Relaxed structures from a DFT study of Pd on W's site in free-standing monolayer 2H-WSe2

They can include metastable forms and reference structures, such as a clean host or a free molecule. Learned potentials proposed many of the starting structures, and made any amorphous part.

A slab (PdSe72W35), relaxed in HSE06:
108
Lattice="19.7233 0 0 -9.8616 17.0809 0 0 0 19" pbc="T T F"
Se -0.002 2.073 7.697
Se 3.311 1.881 7.83
Se 16.409 1.885 7.827
Se -1.669 4.811 7.8
Se 1.668 4.81 7.8
Se 4.942 4.759 7.837
Se 14.78 4.76 7.837
Se -3.293 7.614 7.844
Se 0 7.624 7.83
Se 3.293 7.613 7.845
Se 6.581 1.894 7.857
Se 9.861 1.897 7.854
Se 13.14 1.895 7.856
Se 8.222 4.746 7.856
Se 11.5 4.746 7.856
Se 6.581 7.598 7.864
Se 9.861 7.597 7.872
Se 13.142 7.599 7.863
Se -4.928 10.435 7.873
Se -1.642 10.448 7.858
Se 1.644 10.449 7.858
Se 4.929 10.436 7.873
Se 8.225 10.445 7.893
Se 11.498 10.444 7.893
Se -6.548 13.254 7.887
Se -3.278 13.279 7.878
Se 0.001 13.286 7.863
Se 3.28 13.28 7.878
Se 6.55 13.257 7.886
Se -4.904 16.1 7.869
Se -1.638 16.129 7.862
Se 1.639 16.129 7.862
Se 4.906 16.102 7.869
Se 9.862 13.31 7.971
Se -8.182 16.115 8.002
Se 8.189 16.122 8.004
W -1.65 2.887 9.415
W 1.643 2.887 9.415
W 9.862 0.005 9.522
W 16.336 0.032 9.549
W 8.221 2.847 9.517
W 11.5 2.847 9.517
W 4.928 2.864 9.5
W 14.793 2.865 9.499
W -3.299 5.717 9.496
W 0 5.72 9.469
W 3.299 5.716 9.497
W 6.576 5.694 9.515
W 9.861 5.692 9.522
W 13.146 5.694 9.515
W -4.927 8.536 9.525
W -1.641 8.546 9.51
W 1.641 8.547 9.51
W 4.927 8.536 9.525
W 8.216 8.536 9.538
W 11.506 8.536 9.538
W -3.278 11.379 9.534
W 0.001 11.389 9.525
W 3.279 11.379 9.534
W -1.633 14.234 9.531
W 1.634 14.234 9.531
W -3.277 17.074 9.526
W 3.278 17.075 9.526
W 3.388 0.026 9.55
W -6.558 11.365 9.554
W 6.559 11.366 9.554
W 9.862 11.371 9.574
W -8.104 14.182 9.612
W -4.913 14.21 9.555
W 4.915 14.211 9.554
W 8.106 14.185 9.611
Pd 9.866 16.438 9.737
Se -0.002 1.787 10.929
Se 3.262 1.935 11.15
Se -1.638 4.746 11.126
Se 1.636 4.745 11.126
Se 6.567 1.911 11.173
Se 9.861 1.903 11.183
Se 13.155 1.911 11.172
Se 16.457 1.938 11.151
Se 8.216 4.742 11.18
Se 11.507 4.742 11.18
Se 4.925 4.753 11.17
Se 14.797 4.754 11.17
Se -3.277 7.588 11.177
Se 0 7.584 11.163
Se 3.277 7.588 11.177
Se 6.567 7.579 11.188
Se 9.861 7.578 11.194
Se 13.155 7.579 11.188
Se -4.907 10.411 11.202
Se -1.633 10.427 11.187
Se 1.634 10.428 11.187
Se 4.908 10.412 11.202
Se 8.208 10.415 11.217
Se 11.515 10.415 11.218
Se -3.256 13.271 11.202
Se 0.001 13.281 11.194
Se 3.258 13.273 11.201
Se 9.862 13.268 11.235
Se -4.879 16.12 11.22
Se -1.632 16.137 11.189
Se 1.634 16.137 11.189
Se 4.882 16.122 11.219
Se -6.496 13.214 11.257
Se 6.498 13.217 11.257
Se -8.035 16.04 11.303
Se 8.041 16.046 11.299

A slab (PdSe72W35, net moment 4 μB), relaxed in HSE06:
108
Lattice="19.7233 0 0 -9.8616 17.0809 0 0 0 19" pbc="T T F"
Se 6.58 1.899 7.839
Se 9.862 1.9 7.836
Se 13.144 1.899 7.839
Se 8.219 4.745 7.839
Se 11.505 4.745 7.84
Se -1.643 4.795 7.809
Se 1.643 4.795 7.809
Se 4.932 4.751 7.839
Se 14.791 4.751 7.839
Se -3.29 7.601 7.837
Se 0 7.609 7.84
Se 3.29 7.601 7.837
Se 6.575 7.591 7.837
Se 9.862 7.589 7.839
Se 13.148 7.591 7.837
Se -4.924 10.431 7.836
Se -1.64 10.44 7.835
Se 1.64 10.44 7.835
Se 4.924 10.431 7.836
Se 8.215 10.432 7.84
Se 11.508 10.432 7.84
Se -6.539 13.258 7.823
Se -3.271 13.274 7.839
Se 0 13.281 7.835
Se 3.271 13.275 7.839
Se 6.539 13.258 7.823
Se 9.862 13.275 7.849
Se -4.882 16.106 7.813
Se -1.633 16.13 7.838
Se 1.633 16.13 7.838
Se 4.882 16.106 7.814
Se 0 1.934 7.912
Se 3.285 1.899 7.856
Se 16.438 1.899 7.856
Se -8.137 16.104 7.856
Se 8.137 16.105 7.857
W 9.862 0.003 9.5
W 8.221 2.846 9.5
W 11.502 2.846 9.5
W 4.94 2.854 9.5
W 14.784 2.854 9.5
W -1.675 2.956 9.5
W 1.675 2.956 9.5
W -3.284 5.709 9.5
W 0 5.711 9.5
W 3.284 5.709 9.5
W 6.575 5.697 9.5
W 9.862 5.693 9.5
W 13.149 5.697 9.5
W 4.932 8.54 9.5
W 8.216 8.536 9.5
W 11.507 8.536 9.5
W 14.791 8.54 9.5
W -1.647 8.55 9.5
W 1.647 8.55 9.5
W -6.561 11.377 9.5
W -3.28 11.379 9.5
W 0 11.387 9.5
W 3.28 11.379 9.5
W 6.561 11.377 9.501
W 9.862 11.376 9.5
W -8.16 14.166 9.501
W -4.91 14.224 9.5
W -1.634 14.231 9.5
W 1.634 14.231 9.5
W 4.91 14.224 9.501
W 8.16 14.167 9.501
Pd 9.862 16.676 9.501
W -6.466 17.059 9.501
W -3.275 17.074 9.5
W 3.275 17.074 9.501
W 6.466 17.059 9.501
Se 0 1.934 11.088
Se 3.285 1.9 11.144
Se 16.439 1.899 11.145
Se -8.136 16.104 11.145
Se 8.137 16.105 11.145
Se 6.58 1.899 11.161
Se 9.862 1.9 11.164
Se 13.144 1.899 11.162
Se 8.218 4.745 11.161
Se 11.505 4.745 11.161
Se -1.643 4.795 11.191
Se 1.643 4.795 11.191
Se 4.932 4.751 11.161
Se 14.791 4.751 11.161
Se -3.289 7.601 11.164
Se 0 7.609 11.16
Se 3.29 7.601 11.164
Se 6.575 7.59 11.163
Se 9.862 7.589 11.162
Se 13.148 7.59 11.164
Se -4.923 10.431 11.164
Se -1.64 10.44 11.166
Se 1.64 10.44 11.166
Se 4.924 10.431 11.164
Se 8.215 10.432 11.161
Se 11.508 10.431 11.161
Se -6.538 13.258 11.179
Se -3.271 13.274 11.162
Se 0 13.281 11.166
Se 3.271 13.274 11.162
Se 6.538 13.258 11.178
Se 9.862 13.275 11.152
Se -4.881 16.106 11.188
Se -1.633 16.13 11.163
Se 1.633 16.13 11.163
Se 4.882 16.106 11.188

A slab (PdSe72W35), relaxed in HSE06:
108
Lattice="19.7233 0 0 -9.8616 17.0809 0 0 0 19" pbc="T T F"
Se 0 2.078 7.697
Se 3.309 1.883 7.848
Se 16.415 1.883 7.849
Se -1.665 4.813 7.806
Se 1.665 4.812 7.806
Se 0 7.625 7.844
Se 6.587 1.894 7.865
Se 9.862 1.899 7.865
Se 13.137 1.893 7.866
Se 8.223 4.749 7.867
Se 11.501 4.749 7.867
Se 4.943 4.758 7.851
Se 14.781 4.758 7.851
Se -3.295 7.615 7.856
Se 3.295 7.614 7.856
Se 6.582 7.602 7.874
Se 9.862 7.601 7.883
Se 13.141 7.603 7.874
Se -4.93 10.44 7.885
Se -1.643 10.449 7.869
Se 1.643 10.449 7.869
Se 4.93 10.44 7.885
Se 8.226 10.451 7.905
Se 11.498 10.451 7.905
Se -6.552 13.267 7.901
Se -3.279 13.28 7.89
Se 0 13.285 7.875
Se 3.279 13.279 7.89
Se 6.552 13.266 7.901
Se -4.894 16.099 7.872
Se -1.635 16.128 7.873
Se 1.635 16.128 7.873
Se 4.894 16.099 7.873
Se 9.862 13.317 7.978
Se -8.187 16.138 8.014
Se 8.186 16.138 8.014
W -1.652 2.905 9.426
W 1.653 2.904 9.426
W 9.862 0.005 9.533
W 8.222 2.849 9.528
W 11.502 2.849 9.528
W 4.938 2.86 9.512
W 14.786 2.86 9.512
W -3.294 5.716 9.508
W 0 5.715 9.481
W 3.294 5.715 9.508
W 6.577 5.698 9.526
W 9.862 5.695 9.533
W 13.146 5.699 9.526
W -4.93 8.539 9.536
W -1.644 8.548 9.521
W 1.644 8.548 9.521
W 4.929 8.538 9.536
W 8.217 8.541 9.549
W 11.507 8.541 9.549
W -3.278 11.38 9.546
W 0 11.388 9.536
W 3.278 11.38 9.545
W -1.632 14.234 9.543
W 1.633 14.234 9.543
W -3.271 17.076 9.538
W 3.271 17.076 9.538
W 3.408 0.008 9.565
W 16.316 0.008 9.566
W -6.56 11.374 9.565
W 6.56 11.373 9.565
W 9.862 11.379 9.585
W -8.115 14.195 9.621
W -4.91 14.217 9.566
W 4.911 14.217 9.566
W 8.115 14.194 9.621
Pd 9.861 16.48 9.752
Se 0 1.811 10.976
Se -1.634 4.748 11.142
Se 1.634 4.748 11.142
Se 3.262 1.941 11.153
Se 6.573 1.91 11.186
Se 9.862 1.906 11.193
Se 13.151 1.91 11.186
Se 16.462 1.941 11.153
Se 8.216 4.746 11.19
Se 11.507 4.746 11.19
Se 4.927 4.753 11.178
Se 14.797 4.753 11.178
Se -3.279 7.589 11.188
Se 0 7.584 11.171
Se 3.279 7.588 11.187
Se 6.569 7.583 11.2
Se 9.862 7.583 11.205
Se 13.154 7.583 11.2
Se -4.91 10.416 11.213
Se -1.634 10.428 11.2
Se 1.634 10.428 11.199
Se 4.91 10.415 11.213
Se 8.209 10.421 11.228
Se 11.514 10.421 11.228
Se -3.256 13.272 11.214
Se 0 13.28 11.206
Se 3.257 13.272 11.213
Se 9.862 13.276 11.249
Se -4.864 16.118 11.242
Se -1.628 16.136 11.201
Se 1.629 16.136 11.202
Se 4.864 16.118 11.243
Se -6.502 13.228 11.266
Se 6.502 13.226 11.265
Se -8.045 16.067 11.302
Se 8.046 16.064 11.303

A slab (PdSe72W35, charge -1, net moment 1 μB), relaxed in r2SCAN+rVV10:
108
Lattice="19.7951 0 0 -9.8975 17.143 0 0 0 19" pbc="T T F"
Se 0 2.043 7.698
Se 3.329 1.896 7.822
Se 6.611 1.899 7.844
Se 9.898 1.905 7.842
Se 13.184 1.9 7.843
Se 16.465 1.897 7.82
Se -1.669 4.811 7.791
Se 1.669 4.811 7.792
Se 4.96 4.776 7.831
Se 8.252 4.767 7.844
Se 11.543 4.767 7.843
Se 14.835 4.777 7.83
Se -3.304 7.637 7.834
Se 0.001 7.644 7.823
Se 3.305 7.637 7.835
Se -1.648 10.483 7.845
Se 1.65 10.483 7.846
Se 0.001 13.331 7.849
Se -4.91 16.158 7.845
Se -1.64 16.185 7.847
Se 1.642 16.185 7.847
Se 4.913 16.159 7.845
Se 6.605 7.632 7.852
Se 9.898 7.632 7.86
Se 13.19 7.632 7.851
Se -4.946 10.478 7.861
Se 4.948 10.478 7.862
Se 8.257 10.495 7.883
Se 11.54 10.495 7.883
Se -6.577 13.32 7.88
Se -3.29 13.328 7.867
Se 3.293 13.328 7.867
Se 6.579 13.321 7.879
Se 9.898 13.378 7.962
Se -8.212 16.215 8.01
Se 8.217 16.218 8.011
W -1.67 2.89 9.413
W 1.667 2.89 9.413
W 3.44 0.027 9.547
W 9.898 0.002 9.511
W 16.357 0.03 9.546
W 4.956 2.871 9.493
W 8.253 2.86 9.507
W 11.542 2.86 9.506
W 14.839 2.871 9.492
W -3.302 5.734 9.49
W 0 5.728 9.463
W 3.303 5.734 9.49
W 6.602 5.721 9.506
W 9.898 5.717 9.512
W 13.193 5.721 9.505
W -4.944 8.57 9.515
W -1.648 8.576 9.502
W 1.649 8.576 9.502
W 4.945 8.57 9.516
W 8.247 8.576 9.529
W 11.549 8.576 9.529
W -6.581 11.416 9.545
W -3.287 11.42 9.524
W 0.001 11.427 9.515
W 3.289 11.421 9.524
W 6.582 11.417 9.545
W -4.926 14.271 9.547
W -1.636 14.284 9.52
W 1.637 14.285 9.52
W 4.929 14.272 9.547
W -3.282 17.132 9.516
W 3.284 17.132 9.516
W 9.898 11.428 9.567
W -8.136 14.253 9.608
W 8.139 14.254 9.608
Pd 9.9 16.487 9.746
Se -0.001 1.783 10.957
Se 3.282 1.953 11.146
Se 16.512 1.954 11.146
Se -1.639 4.751 11.125
Se 1.639 4.751 11.125
Se 6.599 1.915 11.168
Se 9.898 1.91 11.174
Se 13.196 1.915 11.167
Se 4.946 4.771 11.162
Se 8.247 4.763 11.172
Se 11.549 4.763 11.172
Se 14.849 4.771 11.161
Se -3.288 7.613 11.171
Se 0 7.606 11.155
Se 3.289 7.613 11.171
Se 6.593 7.613 11.182
Se 9.898 7.613 11.186
Se 13.203 7.613 11.181
Se -4.925 10.454 11.194
Se -1.638 10.464 11.181
Se 1.64 10.464 11.181
Se 4.927 10.454 11.195
Se 8.239 10.464 11.21
Se 11.557 10.464 11.21
Se -3.266 13.32 11.194
Se 0.001 13.326 11.187
Se 3.268 13.321 11.194
Se 9.898 13.332 11.235
Se -4.878 16.178 11.23
Se -1.633 16.193 11.182
Se 1.635 16.193 11.182
Se 4.881 16.179 11.23
Se -6.522 13.276 11.251
Se 6.524 13.277 11.25
Se -8.053 16.128 11.302
Se 8.056 16.13 11.3

A slab (PdSe72W35, charge -1, net moment 1 μB), relaxed in r2SCAN+rVV10:
108
Lattice="19.7951 0 0 -9.8975 17.143 0 0 0 19" pbc="T T F"
Se 8.134 16.117 7.694
Se 9.884 1.903 7.85
Se 13.184 1.907 7.828
Se 16.502 1.928 7.828
Se -1.639 4.819 7.843
Se 11.543 4.76 7.843
Se 14.849 4.772 7.842
Se -3.298 7.632 7.847
Se 6.591 7.604 7.849
Se 9.896 7.609 7.841
Se 13.199 7.616 7.84
Se -4.94 10.473 7.845
Se -1.648 10.48 7.848
Se 1.642 10.475 7.844
Se 4.936 10.462 7.83
Se 8.241 10.453 7.827
Se 11.561 10.462 7.841
Se -6.559 13.319 7.844
Se -0.008 13.33 7.843
Se 3.278 13.32 7.819
Se 6.571 13.292 7.789
Se 9.921 13.296 7.808
Se 1.631 16.186 7.832
Se 4.896 16.18 7.785
Se 6.577 1.902 7.883
Se 4.937 4.745 7.883
Se 1.652 4.792 7.88
Se 8.237 4.753 7.859
Se 0.002 7.633 7.866
Se 3.297 7.621 7.86
Se -3.294 13.331 7.866
Se -4.934 16.181 7.878
Se -1.654 16.189 7.861
Se -0.034 1.941 8
Se 3.259 1.884 7.961
Se -8.271 16.151 8.013
W 8.247 14.239 9.41
W 6.566 17.12 9.409
W 8.246 2.851 9.528
W 11.543 2.854 9.504
W 14.836 2.854 9.492
W 18.066 2.979 9.549
W -3.297 5.736 9.516
W 0.002 5.746 9.547
W 3.304 5.738 9.545
W 6.594 5.712 9.528
W 9.897 5.71 9.511
W 13.196 5.714 9.505
W -4.951 8.572 9.51
W -1.654 8.586 9.52
W 1.652 8.588 9.523
W 4.949 8.577 9.513
W 8.245 8.56 9.503
W 11.549 8.561 9.504
W -6.581 11.42 9.514
W -3.294 11.419 9.519
W 0.001 11.432 9.513
W 3.296 11.427 9.498
W 6.582 11.414 9.485
W 9.89 11.409 9.489
W 11.574 14.145 9.54
W -4.931 14.277 9.545
W -1.639 14.281 9.523
W 1.646 14.281 9.499
W 4.938 14.279 9.458
W -3.285 17.135 9.544
W 0.003 17.14 9.514
W 3.284 17.135 9.487
W 4.949 2.857 9.566
W 1.625 2.975 9.608
W -6.523 17.064 9.605
Pd 0.556 0.343 9.739
Se 8.355 16.243 10.958
Se 16.475 1.857 11.137
Se 6.607 13.347 11.117
Se 9.847 13.308 11.149
Se 4.964 16.183 11.123
Se 3.299 1.905 11.233
Se 6.613 1.902 11.209
Se 9.908 1.901 11.18
Se 13.196 1.896 11.159
Se -1.672 4.839 11.233
Se 4.956 4.776 11.21
Se 8.254 4.763 11.184
Se 11.549 4.757 11.17
Se 14.84 4.754 11.167
Se -3.31 7.635 11.182
Se 6.601 7.626 11.179
Se 9.897 7.617 11.17
Se 13.193 7.614 11.172
Se -0.003 7.659 11.195
Se 3.309 7.653 11.194
Se -4.945 10.463 11.182
Se -1.644 10.483 11.186
Se 1.656 10.494 11.179
Se 4.95 10.489 11.168
Se 8.238 10.469 11.157
Se 11.539 10.466 11.164
Se -6.563 13.284 11.225
Se -3.276 13.314 11.192
Se 0.015 13.332 11.18
Se 3.312 13.339 11.151
Se -4.87 16.155 11.249
Se -1.622 16.182 11.193
Se 1.661 16.184 11.167
Se -0.039 2.116 11.306
Se 1.663 4.862 11.25
Se -8.119 16.06 11.289

A slab (PdSe72W35, charge -1, net moment 3 μB), relaxed in r2SCAN+rVV10:
108
Lattice="19.7951 0 0 -9.8975 17.143 0 0 0 19" pbc="T T F"
Se 0 2.085 7.719
Se 9.898 1.903 7.85
Se -1.665 4.846 7.794
Se 1.665 4.846 7.794
Se 4.95 4.764 7.843
Se 14.846 4.764 7.843
Se -3.306 7.645 7.844
Se 3.307 7.645 7.844
Se 0 7.66 7.835
Se -4.909 16.153 7.845
Se 4.91 16.153 7.845
Se 3.282 1.878 7.863
Se 6.598 1.897 7.852
Se 13.198 1.897 7.852
Se 16.513 1.878 7.863
Se 8.248 4.76 7.854
Se 11.547 4.76 7.854
Se 6.602 7.621 7.858
Se 9.898 7.62 7.865
Se 13.193 7.621 7.858
Se -4.947 10.476 7.865
Se -1.648 10.489 7.852
Se 1.649 10.489 7.852
Se 4.947 10.476 7.865
Se 8.251 10.478 7.884
Se 11.545 10.478 7.884
Se -6.578 13.313 7.879
Se -3.291 13.325 7.871
Se 0 13.333 7.855
Se 3.291 13.325 7.87
Se 6.578 13.313 7.879
Se 9.898 13.338 7.936
Se -1.642 16.185 7.857
Se 1.643 16.185 7.857
Se -8.209 16.189 7.969
Se 8.21 16.188 7.968
W -1.636 2.964 9.443
W 1.637 2.964 9.444
W 9.898 0.002 9.519
W 4.945 2.86 9.506
W 8.248 2.852 9.516
W 11.548 2.852 9.515
W 14.85 2.86 9.506
W -3.301 5.743 9.502
W 0 5.75 9.481
W 3.301 5.743 9.502
W 6.595 5.712 9.515
W 9.898 5.709 9.52
W 13.201 5.712 9.515
W -4.948 8.572 9.523
W -1.651 8.587 9.512
W 1.651 8.587 9.512
W 4.948 8.571 9.523
W 8.245 8.563 9.533
W 11.55 8.563 9.533
W -6.58 11.413 9.546
W -3.29 11.42 9.53
W 0 11.433 9.522
W 3.29 11.42 9.53
W 6.58 11.413 9.546
W -4.926 14.272 9.548
W -1.638 14.282 9.527
W 1.639 14.282 9.527
W 4.927 14.271 9.547
W -3.289 17.131 9.524
W 3.29 17.132 9.524
W 9.898 11.412 9.561
W -8.17 14.216 9.593
W 8.17 14.215 9.592
W -6.478 17.107 9.552
W 6.48 17.106 9.551
Pd 9.898 16.519 9.696
Se 0 1.89 11.017
Se 3.25 1.926 11.137
Se 16.545 1.926 11.136
Se 6.59 1.909 11.177
Se 9.898 1.907 11.183
Se 13.206 1.909 11.177
Se -1.64 4.799 11.16
Se 1.641 4.799 11.161
Se 4.938 4.761 11.172
Se 8.244 4.756 11.179
Se 11.552 4.756 11.179
Se 14.857 4.761 11.172
Se -3.293 7.625 11.181
Se 0 7.63 11.168
Se 3.294 7.625 11.181
Se 6.592 7.606 11.189
Se 9.898 7.605 11.192
Se 13.203 7.606 11.189
Se -4.93 10.457 11.201
Se -1.641 10.473 11.19
Se 1.641 10.473 11.19
Se 4.931 10.457 11.201
Se 8.238 10.454 11.21
Se 11.557 10.454 11.21
Se -6.537 13.281 11.244
Se -3.271 13.318 11.199
Se 0 13.329 11.195
Se 3.272 13.318 11.199
Se 6.537 13.281 11.244
Se 9.898 13.306 11.232
Se -4.88 16.166 11.238
Se -1.636 16.192 11.188
Se 1.636 16.191 11.188
Se 4.881 16.166 11.237
Se -8.096 16.129 11.281
Se 8.097 16.128 11.281

A slab (PdSe72W35, charge -1, net moment 5 μB), relaxed in r2SCAN+rVV10:
108
Lattice="19.7951 0 0 -9.8975 17.143 0 0 0 19" pbc="T T F"
Se 3.29 1.9 7.848
Se 6.6 1.905 7.835
Se 9.899 1.906 7.834
Se 13.197 1.904 7.836
Se -0.001 1.996 7.827
Se -1.652 4.804 7.82
Se 1.654 4.802 7.821
Se 4.949 4.764 7.835
Se 8.249 4.763 7.835
Se 11.549 4.762 7.836
Se 14.848 4.763 7.836
Se -3.299 7.629 7.832
Se 0.001 7.637 7.832
Se 3.301 7.629 7.832
Se 6.6 7.62 7.834
Se 9.899 7.62 7.835
Se 13.197 7.62 7.834
Se -4.94 10.471 7.831
Se -1.645 10.479 7.83
Se 1.648 10.479 7.831
Se 4.943 10.471 7.832
Se 8.248 10.477 7.836
Se 11.549 10.477 7.835
Se -6.564 13.311 7.821
Se -3.283 13.325 7.832
Se 0.001 13.331 7.831
Se 3.286 13.326 7.834
Se 6.566 13.312 7.823
Se 9.899 13.347 7.85
Se -8.166 16.144 7.825
Se 8.17 16.147 7.829
Se -4.911 16.174 7.821
Se -1.64 16.188 7.832
Se 1.642 16.188 7.833
Se 4.912 16.173 7.822
Se 16.508 1.898 7.852
Pd 0.007 -0.001 9.502
W 9.898 0 9.499
W -1.663 2.933 9.5
W 1.666 2.928 9.499
W 4.95 2.859 9.498
W 8.25 2.857 9.498
W 11.547 2.857 9.499
W 14.847 2.858 9.5
W -3.299 5.732 9.499
W 0 5.739 9.499
W 3.302 5.732 9.498
W 6.599 5.716 9.498
W 9.899 5.715 9.499
W 13.199 5.717 9.499
W -4.947 8.573 9.498
W -1.649 8.582 9.498
W 1.652 8.581 9.498
W 4.949 8.573 9.499
W 8.248 8.572 9.499
W 11.55 8.572 9.499
W -6.582 11.42 9.499
W -3.291 11.424 9.498
W 0.001 11.429 9.498
W 3.293 11.424 9.499
W 6.585 11.42 9.5
W 9.899 11.429 9.5
W -8.191 14.237 9.5
W 8.194 14.237 9.501
W -4.927 14.274 9.498
W -1.64 14.283 9.498
W 1.642 14.283 9.499
W 4.929 14.275 9.5
W -6.527 17.122 9.499
W -3.282 17.136 9.498
W 3.285 17.136 9.5
W 6.527 17.119 9.501
Se 3.291 1.9 11.149
Se 16.508 1.899 11.149
Se 6.6 1.905 11.162
Se 9.898 1.906 11.163
Se 13.197 1.905 11.164
Se 0 1.998 11.174
Se -1.652 4.805 11.178
Se 1.654 4.803 11.176
Se 4.95 4.764 11.162
Se 8.249 4.763 11.162
Se 11.549 4.763 11.162
Se 14.848 4.764 11.163
Se -3.299 7.63 11.165
Se 0.001 7.637 11.165
Se 3.301 7.629 11.165
Se 6.6 7.619 11.163
Se 9.899 7.62 11.162
Se 13.198 7.62 11.163
Se -4.94 10.471 11.165
Se -1.645 10.479 11.166
Se 1.647 10.478 11.166
Se 4.942 10.471 11.166
Se 8.248 10.476 11.163
Se 11.55 10.477 11.162
Se -6.563 13.311 11.177
Se -3.283 13.325 11.164
Se 0.001 13.33 11.166
Se 3.285 13.325 11.166
Se 6.565 13.311 11.178
Se 9.899 13.346 11.15
Se -8.164 16.144 11.175
Se 8.17 16.147 11.175
Se -4.91 16.174 11.176
Se -1.64 16.188 11.165
Se 1.641 16.188 11.166
Se 4.911 16.173 11.18

A slab (PdSe72W35, charge -1, net moment 3 μB), relaxed in HSE06:
108
Lattice="19.7233 0 0 -9.8616 17.0809 0 0 0 19" pbc="T T F"
Se 0 2.08 7.743
Se 4.931 4.748 7.849
Se 14.793 4.748 7.849
Se -1.658 4.827 7.807
Se 1.658 4.827 7.807
Se -3.293 7.616 7.848
Se 0 7.63 7.841
Se 3.293 7.616 7.848
Se -4.89 16.096 7.846
Se 4.89 16.097 7.846
Se 3.269 1.877 7.872
Se 6.573 1.891 7.857
Se 9.862 1.897 7.854
Se 13.15 1.891 7.857
Se 16.455 1.877 7.873
Se 8.218 4.742 7.857
Se 11.505 4.742 7.857
Se 6.577 7.592 7.86
Se 9.862 7.591 7.866
Se 13.147 7.592 7.86
Se -4.926 10.436 7.864
Se -1.642 10.45 7.854
Se 1.642 10.45 7.854
Se 4.927 10.436 7.864
Se 8.219 10.437 7.88
Se 11.504 10.437 7.88
Se -6.547 13.26 7.872
Se -3.276 13.276 7.869
Se 0 13.285 7.856
Se 3.277 13.276 7.869
Se 6.547 13.26 7.872
Se 9.862 13.286 7.928
Se -1.636 16.127 7.859
Se 1.636 16.127 7.859
Se -8.173 16.122 7.956
Se 8.174 16.123 7.957
W 9.862 0.002 9.518
W 8.218 2.842 9.516
W 11.505 2.842 9.516
W 4.929 2.852 9.509
W 14.795 2.852 9.51
W -1.633 2.957 9.46
W 1.633 2.957 9.46
W -3.291 5.725 9.506
W 0 5.732 9.489
W 3.291 5.725 9.506
W 6.572 5.692 9.515
W 9.862 5.688 9.519
W 13.152 5.692 9.516
W -4.93 8.541 9.521
W 4.93 8.541 9.521
W 8.215 8.532 9.529
W 11.508 8.532 9.529
W -1.645 8.557 9.513
W 1.645 8.557 9.512
W -6.555 11.37 9.539
W -3.278 11.379 9.526
W 0 11.392 9.52
W 3.278 11.379 9.526
W 6.555 11.37 9.539
W -4.907 14.218 9.541
W -1.632 14.231 9.524
W 1.632 14.231 9.524
W 4.907 14.218 9.541
W -6.457 17.045 9.547
W 6.458 17.045 9.547
W -3.275 17.069 9.523
W 3.275 17.07 9.523
W 9.862 11.368 9.552
W -8.135 14.159 9.578
W 8.136 14.159 9.578
Pd 9.863 16.46 9.668
Se 0 1.915 11.046
Se 3.243 1.917 11.137
Se 16.481 1.917 11.138
Se 6.568 1.901 11.175
Se 9.862 1.9 11.179
Se 13.156 1.901 11.175
Se 4.922 4.746 11.171
Se 8.215 4.74 11.176
Se 11.509 4.74 11.176
Se 14.801 4.746 11.171
Se -1.638 4.79 11.166
Se 1.638 4.79 11.166
Se -3.283 7.602 11.179
Se 0 7.607 11.168
Se 3.283 7.602 11.179
Se 6.569 7.581 11.183
Se 9.862 7.579 11.186
Se 13.154 7.581 11.184
Se -4.913 10.421 11.194
Se -1.635 10.437 11.185
Se 1.636 10.437 11.185
Se 4.913 10.421 11.194
Se 8.209 10.418 11.2
Se 11.515 10.418 11.2
Se -6.513 13.233 11.233
Se 6.513 13.233 11.233
Se -3.26 13.271 11.192
Se 0 13.281 11.189
Se 3.26 13.271 11.192
Se 9.862 13.258 11.213
Se -4.864 16.106 11.228
Se -1.63 16.132 11.183
Se 1.63 16.132 11.183
Se 4.864 16.106 11.228
Se -8.076 16.069 11.257
Se 8.077 16.069 11.257
